Relaxed point defects in Pt3PbSn5 (Cmce)

Each is one defect in a periodic cell, named by the atoms that it adds and removes. Nearby atoms may have rearranged, and its site needn't be the most stable one. Unless it was free, the lattice is the bulk crystal's, which may come from another functional.

One interstitial H atom (HPb8Pt24Sn40), relaxed in r2SCAN with the lattice free:
73
Lattice="0.5112 -6.4815 -6.5423 -0.5107 6.478 -6.5458 18.0826 21.2018 -0.0017" pbc="T T T"
Sn 11.966 14.114 -11.451
Sn 3.117 3.607 -11.423
Sn 6.072 7.112 -11.437
Sn 9.018 10.618 -11.44
Sn 14.928 17.601 -11.438
Pb 0.085 -0.033 -11.317
Pt 1.822 1.871 -9.766
Pt 4.642 5.363 -9.805
Pt 7.557 8.87 -9.805
Pt 10.475 12.368 -9.81
Pt 13.378 15.87 -9.834
Pt 16.268 19.335 -9.783
Sn 3.382 0.358 -8.151
Sn 3.128 3.625 -8.162
Sn 6.329 3.87 -8.165
Sn 2.888 6.86 -8.17
Sn 6.08 7.113 -8.175
Sn 9.273 7.377 -8.17
Sn 5.814 10.351 -8.167
Sn 9.016 10.617 -8.173
Sn 12.212 10.882 -8.16
Sn 8.753 13.858 -8.169
Sn 11.942 14.122 -8.178
Sn 15.098 14.313 -8.249
Sn 11.714 17.36 -8.173
Sn 14.931 17.581 -8.159
Sn 14.672 20.844 -8.153
Pb 18.069 21.18 -8.151
Pb 17.813 24.421 -8.151
Pb 18.316 17.909 -8.144
Pt 2.052 -1.404 -6.532
Pt 4.891 2.123 -6.533
Pt 1.53 5.126 -6.534
Pt 7.813 5.625 -6.534
Pt 4.38 8.606 -6.535
Pt 10.727 9.122 -6.534
Pt 7.297 12.104 -6.535
Pt 13.648 12.625 -6.535
H 17.089 14.442 -6.534
Pt 10.218 15.613 -6.536
Pt 16.441 15.926 -6.535
Pt 13.154 19.089 -6.536
Pt 16.009 22.596 -6.537
Sn 3.382 0.359 -4.915
Sn 3.127 3.626 -4.905
Sn 6.329 3.871 -4.902
Sn 2.888 6.861 -4.899
Sn 6.08 7.114 -4.894
Sn 9.273 7.378 -4.898
Sn 5.814 10.352 -4.904
Sn 9.016 10.618 -4.896
Sn 12.212 10.883 -4.909
Sn 8.753 13.858 -4.902
Sn 11.941 14.123 -4.892
Sn 11.714 17.361 -4.899
Sn 14.931 17.582 -4.913
Pb 18.316 17.91 -4.925
Sn 14.672 20.844 -4.92
Pb 18.068 21.182 -4.92
Pb 17.813 24.422 -4.921
Sn 15.098 14.314 -4.82
Pt 1.822 1.873 -3.301
Pt 4.642 5.365 -3.263
Pt 7.557 8.872 -3.264
Pt 10.475 12.37 -3.26
Pt 16.268 19.336 -3.288
Pt 13.378 15.872 -3.237
Pb 0.084 -0.031 -1.751
Sn 3.117 3.609 -1.644
Sn 6.071 7.114 -1.631
Sn 9.017 10.621 -1.629
Sn 11.965 14.117 -1.619
Sn 14.927 17.604 -1.634
